Relaxed structures: MgZnTe2

Biaxial strain was applied to MgZnTe2 in the (100) plane. Positive strain is tensile. Indices refer to the conventional cell of the ordered crystal (P-4m2). On the cubic axes of the simpler crystal in which Mg and Zn aren't told apart, (100) is of the type {110}. The atoms and the rest of the lattice relaxed, so that the only stress is the imposed one.

MgZnTe2 (P-4m2), relaxed in LDA (GPAW):
{"group": "P-4m2", "cell": {"a": 4.335, "c": 6.251}, "sites": [["Mg", "1a", 0, 0, 0], ["Te", "2g", 0, 0.5, 0.2677], ["Zn", "1c", 0.5, 0.5, 0.5]]}

MgZnTe2 (P-4m2), relaxed in AM05 (SIESTA):
{"group": "P-4m2", "cell": {"a": 4.465, "c": 6.337}, "sites": [["Mg", "1a", 0, 0, 0], ["Te", "2g", 0, 0.5, 0.2656], ["Zn", "1c", 0.5, 0.5, 0.5]]}

MgZnTe2 (P-4m2), +0.5% biaxial strain in the (100) plane, relaxed in r2SCAN (VASP):
{"group": "Pmm2", "cell": {"a": 4.414, "b": 4.453, "c": 6.368}, "sites": [["Mg", "1a", 0, 0, 0.0008], ["Te", "1b", 0, 0.5, 0.2639], ["Te", "1c", 0.5, 0, 0.7348], ["Zn", "1d", 0.5, 0.5, 0.5005]]}

MgZnTe2 (P-4m2), +0.5% biaxial strain in the (100) plane, relaxed in PBEsol (Quantum ESPRESSO):
{"group": "Pmm2", "cell": {"a": 4.38, "b": 4.421, "c": 6.35}, "sites": [["Mg", "1a", 0, 0, 0.0008], ["Te", "1b", 0, 0.5, 0.2654], ["Te", "1c", 0.5, 0, 0.733], ["Zn", "1d", 0.5, 0.5, 0.5007]]}

MgZnTe2 (P-4m2), +0.5% biaxial strain in the (100) plane, relaxed in LDA (GPAW):
{"group": "Pmm2", "cell": {"a": 4.318, "b": 4.357, "c": 6.282}, "sites": [["Mg", "1a", 0, 0, 0.0008], ["Te", "1b", 0, 0.5, 0.267], ["Te", "1c", 0.5, 0, 0.7315], ["Zn", "1d", 0.5, 0.5, 0.5007]]}

MgZnTe2 (P-4m2), +0.5% biaxial strain in the (100) plane, relaxed in AM05 (SIESTA):
{"group": "Pmm2", "cell": {"a": 4.447, "b": 4.488, "c": 6.368}, "sites": [["Mg", "1a", 0, 0, 0.0008], ["Te", "1b", 0, 0.5, 0.2649], ["Te", "1c", 0.5, 0, 0.7335], ["Zn", "1d", 0.5, 0.5, 0.5007]]}

MgZnTe2 (P-4m2), +1% biaxial strain in the (100) plane, relaxed in r2SCAN (VASP):
{"group": "Pmm2", "cell": {"a": 4.399, "b": 4.475, "c": 6.4}, "sites": [["Mg", "1a", 0, 0, 0.0016], ["Te", "1b", 0, 0.5, 0.2634], ["Te", "1c", 0.5, 0, 0.7342], ["Zn", "1d", 0.5, 0.5, 0.5009]]}

MgZnTe2 (P-4m2), +1% biaxial strain in the (100) plane, relaxed in PBEsol (Quantum ESPRESSO):
{"group": "Pmm2", "cell": {"a": 4.363, "b": 4.443, "c": 6.381}, "sites": [["Mg", "1a", 0, 0, 0.0016], ["Te", "1b", 0, 0.5, 0.2648], ["Te", "1c", 0.5, 0, 0.7323], ["Zn", "1d", 0.5, 0.5, 0.5014]]}

MgZnTe2 (P-4m2), +1% biaxial strain in the (100) plane, relaxed in LDA (GPAW):
{"group": "Pmm2", "cell": {"a": 4.301, "b": 4.379, "c": 6.313}, "sites": [["Mg", "1a", 0, 0, 0.0016], ["Te", "1b", 0, 0.5, 0.2664], ["Te", "1c", 0.5, 0, 0.7307], ["Zn", "1d", 0.5, 0.5, 0.5014]]}

MgZnTe2 (P-4m2), +1% biaxial strain in the (100) plane, relaxed in AM05 (SIESTA):
{"group": "Pmm2", "cell": {"a": 4.429, "b": 4.51, "c": 6.4}, "sites": [["Mg", "1a", 0, 0, 0.0016], ["Te", "1b", 0, 0.5, 0.2644], ["Te", "1c", 0.5, 0, 0.7326], ["Zn", "1d", 0.5, 0.5, 0.5014]]}

MgZnTe2 (P-4m2), +1.5% biaxial strain in the (100) plane, relaxed in r2SCAN (VASP):
{"group": "Pmm2", "cell": {"a": 4.384, "b": 4.498, "c": 6.432}, "sites": [["Mg", "1a", 0, 0, 0.0023], ["Te", "1b", 0, 0.5, 0.2628], ["Te", "1c", 0.5, 0, 0.7335], ["Zn", "1d", 0.5, 0.5, 0.5014]]}

MgZnTe2 (P-4m2), +1.5% biaxial strain in the (100) plane, relaxed in PBEsol (Quantum ESPRESSO):
{"group": "Pmm2", "cell": {"a": 4.347, "b": 4.465, "c": 6.413}, "sites": [["Mg", "1a", 0, 0, 0.0023], ["Te", "1b", 0, 0.5, 0.2642], ["Te", "1c", 0.5, 0, 0.7315], ["Zn", "1d", 0.5, 0.5, 0.5021]]}

MgZnTe2 (P-4m2), +1.5% biaxial strain in the (100) plane, relaxed in LDA (GPAW):
{"group": "Pmm2", "cell": {"a": 4.285, "b": 4.4, "c": 6.344}, "sites": [["Mg", "1a", 0, 0, 0.0023], ["Te", "1b", 0, 0.5, 0.2658], ["Te", "1c", 0.5, 0, 0.7299], ["Zn", "1d", 0.5, 0.5, 0.502]]}

MgZnTe2 (P-4m2), +1.5% biaxial strain in the (100) plane, relaxed in AM05 (SIESTA):
{"group": "Pmm2", "cell": {"a": 4.413, "b": 4.532, "c": 6.432}, "sites": [["Mg", "1a", 0, 0, 0.0022], ["Te", "1b", 0, 0.5, 0.2638], ["Te", "1c", 0.5, 0, 0.7319], ["Zn", "1d", 0.5, 0.5, 0.5021]]}

MgZnTe2 (P-4m2), +1.5% biaxial strain in the (100) plane, other dimensions held, relaxed in r2SCAN (VASP):
{"group": "Pmm2", "cell": {"a": 4.431, "b": 4.498, "c": 6.432}, "sites": [["Mg", "1a", 0, 0, 0.0013], ["Te", "1b", 0, 0.5, 0.2636], ["Te", "1c", 0.5, 0, 0.7343], ["Zn", "1d", 0.5, 0.5, 0.5007]]}

MgZnTe2 (P-4m2), +1.5% biaxial strain in the (100) plane, other dimensions held, relaxed in PBEsol (Quantum ESPRESSO):
{"group": "Pmm2", "cell": {"a": 4.399, "b": 4.465, "c": 6.413}, "sites": [["Mg", "1a", 0, 0, 0.0012], ["Te", "1b", 0, 0.5, 0.2652], ["Te", "1c", 0.5, 0, 0.7324], ["Zn", "1d", 0.5, 0.5, 0.5011]]}

MgZnTe2 (P-4m2), +1.5% biaxial strain in the (100) plane, other dimensions held, relaxed in LDA (GPAW):
{"group": "Pmm2", "cell": {"a": 4.335, "b": 4.4, "c": 6.344}, "sites": [["Mg", "1a", 0, 0, 0.0013], ["Te", "1b", 0, 0.5, 0.2669], ["Te", "1c", 0.5, 0, 0.7308], ["Zn", "1d", 0.5, 0.5, 0.5011]]}

MgZnTe2 (P-4m2), +1.5% biaxial strain in the (100) plane, other dimensions held, relaxed in AM05 (SIESTA):
{"group": "Pmm2", "cell": {"a": 4.465, "b": 4.532, "c": 6.432}, "sites": [["Mg", "1a", 0, 0, 0.0012], ["Te", "1b", 0, 0.5, 0.2647], ["Te", "1c", 0.5, 0, 0.733], ["Zn", "1d", 0.5, 0.5, 0.5011]]}
